Relaxed surfaces of Pd8Ge (I4/mmm)

Miller indices refer to the conventional cell with roughly a = 8.3 Å, c = 4.0 Å. A slab's termination, or an adsorbate's site, needn't be the most stable one. Unless it was free, the lattice is the bulk crystal's, which may come from another functional.

A (301) slab (4 Ge and 32 Pd atoms), relaxed in RPBE:
36
Lattice="8.3717 0 0 4.1859 7.3332 0 0 0 21.1976" pbc="T T F"
Pd 2.816 3.152 7.148
Pd 5.556 3.152 7.148
Pd 6.995 5.65 7.123
Pd 9.748 5.65 7.123
Pd 1.428 0.72 7.155
Pd 6.944 0.72 7.155
Pd 8.372 3.173 7.176
Ge 4.186 0.659 7.338
Pd 4.186 5.565 7.274
Pd 2.81 1.601 9.424
Pd 5.562 1.601 9.424
Ge 4.186 3.996 9.441
Pd 6.931 4.034 9.441
Pd 9.812 4.034 9.441
Pd 8.372 6.478 9.439
Pd 8.372 1.577 9.499
Pd 5.561 6.48 9.493
Pd 11.182 6.48 9.493
Pd 4.186 2.461 11.699
Pd 2.811 4.891 11.705
Pd 5.561 4.891 11.705
Pd 2.745 0.004 11.757
Pd 5.627 0.004 11.757
Ge 8.372 0.041 11.756
Pd 6.996 2.436 11.773
Pd 9.748 2.436 11.773
Pd 8.372 4.893 11.758
Ge 8.372 3.378 13.859
Pd 4.186 5.806 13.923
Pd 1.37 0.885 14.05
Pd 4.186 0.864 14.022
Pd 7.002 0.885 14.05
Pd 2.758 3.317 14.043
Pd 5.614 3.317 14.043
Pd 6.995 5.72 14.074
Pd 9.748 5.72 14.074

A (301) slab with H added as an adsorbate (4 Ge, 1 H and 32 Pd atoms), relaxed in RPBE with the first 18 atoms held:
37
Lattice="8.3717 0 0 4.1859 7.3332 0 0 0 21.1976" pbc="T T F"
Pd 1.428 0.72 5.905
Pd 6.944 0.72 5.905
Pd 2.816 3.152 5.898
Pd 5.556 3.152 5.898
Pd 8.372 3.173 5.926
Pd 6.995 5.65 5.873
Pd 9.748 5.65 5.873
Pd 4.186 5.565 6.024
Ge 4.186 0.659 6.088
Pd 2.81 1.601 8.174
Pd 5.562 1.601 8.174
Pd 8.372 1.577 8.249
Ge 4.186 3.996 8.191
Pd 6.931 4.034 8.191
Pd 9.812 4.034 8.191
Pd 5.561 6.48 8.243
Pd 8.372 6.478 8.189
Pd 11.182 6.48 8.243
Pd 4.197 2.47 10.446
Pd 2.765 0.003 10.513
Ge 8.378 0.018 10.502
Pd 1.381 2.419 10.537
Pd 6.998 2.436 10.501
Pd 2.83 4.9 10.47
Pd 5.579 4.899 10.472
Pd 8.382 4.88 10.514
Pd 9.811 7.332 10.494
Ge 8.412 3.337 12.615
Pd 7.072 0.85 12.746
Pd 4.216 5.74 12.746
Pd 4.255 0.86 12.769
Pd 2.792 3.289 12.787
Pd 5.678 3.279 12.792
Pd 9.789 5.697 12.813
Pd 1.44 0.863 12.852
Pd 7.052 5.71 12.854
H 5.623 6.524 13.63

A (301) slab with H added as an adsorbate (4 Ge, 1 H and 32 Pd atoms), relaxed in RPBE with the first 18 atoms held:
37
Lattice="8.3717 0 0 4.1859 7.3332 0 0 0 21.1976" pbc="T T F"
Pd 1.428 0.72 5.905
Pd 6.944 0.72 5.905
Pd 2.816 3.152 5.898
Pd 5.556 3.152 5.898
Pd 8.372 3.173 5.926
Pd 6.995 5.65 5.873
Pd 9.748 5.65 5.873
Pd 4.186 5.565 6.024
Ge 4.186 0.659 6.088
Pd 2.81 1.601 8.174
Pd 5.562 1.601 8.174
Pd 8.372 1.577 8.249
Ge 4.186 3.996 8.191
Pd 6.931 4.034 8.191
Pd 9.812 4.034 8.191
Pd 5.561 6.48 8.243
Pd 8.372 6.478 8.189
Pd 11.182 6.48 8.243
Ge 8.372 0.032 10.494
Pd 4.186 2.441 10.459
Pd 6.995 2.429 10.524
Pd 9.748 2.429 10.524
Pd 2.811 4.878 10.456
Pd 5.56 4.878 10.456
Pd 8.372 4.878 10.504
Pd 6.932 7.322 10.506
Pd 9.811 7.322 10.506
Ge 8.372 3.36 12.612
Pd 4.186 5.8 12.672
Pd 4.186 0.818 12.801
Pd 1.363 0.866 12.789
Pd 7.009 0.866 12.789
Pd 2.762 3.307 12.831
Pd 5.61 3.307 12.831
Pd 6.993 5.691 12.822
Pd 9.751 5.691 12.822
H 4.186 2.432 13.572

A (301) slab with H added as an adsorbate (4 Ge, 1 H and 32 Pd atoms), relaxed in RPBE with the first 18 atoms held:
37
Lattice="8.3717 0 0 4.1859 7.3332 0 0 0 21.1976" pbc="T T F"
Pd 1.428 0.72 5.905
Pd 6.944 0.72 5.905
Pd 2.816 3.152 5.898
Pd 5.556 3.152 5.898
Pd 8.372 3.173 5.926
Pd 6.995 5.65 5.873
Pd 9.748 5.65 5.873
Pd 4.186 5.565 6.024
Ge 4.186 0.659 6.088
Pd 2.81 1.601 8.174
Pd 5.562 1.601 8.174
Pd 8.372 1.577 8.249
Ge 4.186 3.996 8.191
Pd 6.931 4.034 8.191
Pd 9.812 4.034 8.191
Pd 5.561 6.48 8.243
Pd 8.372 6.478 8.189
Pd 11.182 6.48 8.243
Pd 4.186 2.462 10.442
Pd 2.744 0.005 10.512
Pd 5.628 0.005 10.512
Ge 8.372 0.019 10.529
Pd 6.995 2.426 10.525
Pd 9.748 2.426 10.525
Pd 2.813 4.894 10.462
Pd 5.559 4.894 10.462
Pd 8.372 4.886 10.503
Ge 8.372 3.349 12.608
Pd 4.186 5.782 12.74
Pd 4.186 0.858 12.767
Pd 2.762 3.307 12.777
Pd 5.609 3.307 12.777
Pd 7.002 5.705 12.815
Pd 9.741 5.705 12.815
Pd 1.376 0.888 12.864
Pd 6.996 0.888 12.864
H 4.186 7.323 13.702
